Relaxed structures: Fm-3m NbN(100) on Fd-3m Si(100)

8 cells of NbN(100) on 5 of Si(100), with [010] along [01-3]; the film is strained by −2.5% and −2.5% in the plane and +1.1% along its normal. The learned potential PET-MAD placed the film on the substrate, for up to three pairs of terminations. DFT then relaxed up to 6 Å on each side of the interface, with the rest of the substrate held and the rest of the film rigid, and the same atoms of each slab alone.

The strained slab of Fm-3m NbN(100) alone (48 N and 48 Nb atoms), relaxed in r2SCAN+rVV10:
96
Lattice="3.8403 7.6806 0 -7.6806 3.8403 0 0 0 25.6" pbc="T T F"
N -3.154 3.009 7
N -0.255 3.96 6.999
N -6.994 4.93 7
N -4.095 5.88 7
N -1.233 6.85 7
N 1.665 7.801 7
N -5.074 8.77 7
N -2.175 9.721 6.999
Nb -1.242 2.054 7.384
Nb -5.082 3.973 7.384
Nb -2.167 4.916 7.384
Nb 0.678 5.893 7.384
Nb -6.007 6.836 7.384
Nb -3.162 7.814 7.384
Nb -0.247 8.756 7.384
Nb -4.087 10.676 7.384
Nb -3.077 2.97 9.323
Nb -0.332 3.999 9.323
Nb -6.917 4.891 9.323
Nb -4.173 5.919 9.323
Nb -1.157 6.811 9.323
Nb 1.588 7.839 9.323
Nb -4.997 8.731 9.323
Nb -2.253 9.759 9.323
N -1.156 2.011 9.509
N -4.997 3.93 9.51
N -2.253 4.959 9.509
N 0.764 5.851 9.509
N -6.094 6.879 9.51
N -3.077 7.771 9.509
N -0.333 8.799 9.51
N -4.173 10.719 9.509
N -3.079 2.972 11.585
N -0.331 3.998 11.585
N -6.92 4.892 11.586
N -4.171 5.917 11.586
N -1.159 6.812 11.585
N 1.589 7.838 11.586
N -5 8.732 11.585
N -2.251 9.757 11.585
Nb -1.149 2.007 11.794
Nb -4.99 3.926 11.794
Nb -2.261 4.963 11.794
Nb 0.771 5.847 11.794
Nb -6.102 6.883 11.794
Nb -3.07 7.767 11.794
Nb -0.341 8.804 11.794
Nb -4.181 10.723 11.794
N -1.225 2.045 13.912
Nb -3.145 3.005 13.912
N -5.065 3.965 13.912
Nb -0.265 3.965 13.912
Nb -6.985 4.926 13.912
N -2.185 4.926 13.912
Nb -4.105 5.886 13.912
N 0.695 5.886 13.912
N -6.025 6.846 13.912
Nb -1.225 6.846 13.912
N -3.145 7.806 13.912
Nb 1.655 7.806 13.912
Nb -5.065 8.766 13.912
N -0.265 8.766 13.912
Nb -2.185 9.726 13.912
N -4.105 10.686 13.912
N -3.145 3.002 16.09
N -0.265 3.962 16.09
N -6.985 4.922 16.09
N -4.105 5.882 16.09
N -1.225 6.842 16.09
N 1.655 7.802 16.09
N -5.065 8.762 16.09
N -2.185 9.722 16.09
Nb -1.224 2.042 16.31
Nb -5.065 3.962 16.31
Nb -2.185 4.923 16.31
Nb 0.696 5.883 16.31
Nb -6.025 6.843 16.31
Nb -3.145 7.803 16.31
Nb -0.264 8.763 16.31
Nb -4.105 10.683 16.31
Nb -3.134 2.997 18.243
Nb -0.254 3.957 18.243
Nb -6.974 4.917 18.243
Nb -4.094 5.877 18.243
Nb -1.214 6.837 18.243
Nb 1.666 7.797 18.243
Nb -5.054 8.757 18.243
Nb -2.174 9.717 18.243
N -1.213 2.037 18.543
N -5.053 3.958 18.543
N -2.173 4.918 18.543
N 0.707 5.878 18.543
N -6.013 6.838 18.543
N -3.133 7.798 18.543
N -0.253 8.758 18.543
N -4.093 10.678 18.543
